Relaxed crystal structures

CaSbS2Br (C2/m), relaxed in rev-vdW-DF2:
{"group": "C2/m", "cell": {"a": 13.294, "b": 3.989, "c": 10.028, "beta": 90.8}, "sites": [["Ca", "2a", 0, 0, 0], ["Ca", "2c", 0, 0, 0.5], ["Sb", "4i", 0.284, 0, 0.1829], ["S", "4i", 0.094, 0, 0.7555], ["S", "4i", 0.3536, 0, 0.9512], ["Br", "4i", 0.3644, 0, 0.59]]}

TlSbO3 (R-3), relaxed in rev-vdW-DF2:
{"group": "R-3", "cell": {"a": 5.395, "c": 21.552}, "sites": [["Tl", "6c", 0, 0, 0.1224], ["Sb", "6c", 0, 0, 0.3335], ["O", "18f", 0.3831, 0.0003, 0.0523]]}

BaSbO2Cl (Cmcm), relaxed in rev-vdW-DF2:
{"group": "Cmcm", "cell": {"a": 5.859, "b": 12.76, "c": 5.576}, "sites": [["Ba", "4c", 0, 0.3723, 0.25], ["Sb", "4c", 0, 0.0711, 0.25], ["Cl", "4c", 0, 0.7477, 0.25], ["O", "8e", 0.22, 0, 0]]}

AlSbO3 (R-3), relaxed in rev-vdW-DF2:
{"group": "R-3", "cell": {"a": 4.924, "c": 20.424}, "sites": [["Sb", "6c", 0, 0, 0.0984], ["Al", "6c", 0, 0, 0.3333], ["O", "18f", 0.3544, -0.0002, 0.0512]]}

Al2SbAsO6 (R3), relaxed in rev-vdW-DF2:
{"group": "R3", "cell": {"a": 4.864, "c": 19.678}, "sites": [["Sb", "3a", 0, 0, 0.104], ["As", "3a", 0, 0, 0.9061], ["Al", "3a", 0, 0, 0.3342], ["Al", "3a", 0, 0, 0.6675], ["O", "9b", 0.3566, -0.0002, 0.0535], ["O", "9b", 0.6639, 0.0002, 0.9474]]}

Sc2SbAsO6 (R3), relaxed in rev-vdW-DF2:
{"group": "R3", "cell": {"a": 5.252, "c": 19.463}, "sites": [["Sb", "3a", 0, 0, 0.107], ["As", "3a", 0, 0, 0.9001], ["Sc", "3a", 0, 0, 0.3326], ["Sc", "3a", 0, 0, 0.6657], ["O", "9b", 0.3349, -0.0002, 0.0574], ["O", "9b", 0.6882, 1.0001, 0.9414]]}

SbBO3 (R3c), relaxed in rev-vdW-DF2:
{"group": "R3c", "cell": {"a": 5.094, "c": 17.883}, "sites": [["Sb", "6a", 0, 0, 0.2238], ["B", "6a", 0, 0, -0.006], ["O", "18b", 0.299, 0.0677, -0.0093]]}

SbBO3 (Pc), relaxed in rev-vdW-DF2:
{"group": "Pn", "cell": {"a": 6.669, "b": 5.357, "c": 4.471, "beta": 121.47}, "sites": [["Sb", "2a", 0.77, 0.7647, 0.055], ["B", "2a", -0.0655, 0.1928, -0.2017], ["O", "2a", 0.7477, 1.0872, -0.1925], ["O", "2a", 0.0818, 0.3681, 0.0444], ["O", "2a", 0.9672, 0.1239, 0.5286]]}

BeSbO2F (P21), relaxed in rev-vdW-DF2:
{"group": "P2_1", "cell": {"a": 3.908, "b": 3.956, "c": 8.36, "beta": 92.32}, "sites": [["Be", "2a", 0.765, 0, 0.0011], ["O", "2a", 0.0048, 0.2589, 0.114], ["O", "2a", 0.5168, 0.7442, 0.1078], ["Sb", "2a", 0.6911, 0.4301, 0.2777], ["F", "2a", 0.031, 0.7629, 0.3701]]}

Li2TlSbF6 (R3), relaxed in rev-vdW-DF2:
{"group": "R3", "cell": {"a": 5.683, "c": 18.131}, "sites": [["Sb", "3a", 0, 0, 0.1034], ["Tl", "3a", 0, 0, 0.9082], ["Li", "3a", 0, 0, 0.4331], ["Li", "3a", 0, 0, 0.7013], ["F", "9b", 0.3882, 0.0007, 0.0536], ["F", "9b", 0.5731, 0.9794, 0.8411]]}

LiPbF3 (R-3), relaxed in rev-vdW-DF2:
{"group": "R-3", "cell": {"a": 5.756, "c": 14.573}, "sites": [["Li", "6c", 0, 0, 0.146], ["Pb", "6c", 0, 0, 0.3739], ["F", "18f", 0.0223, 0.4295, 0.416]]}
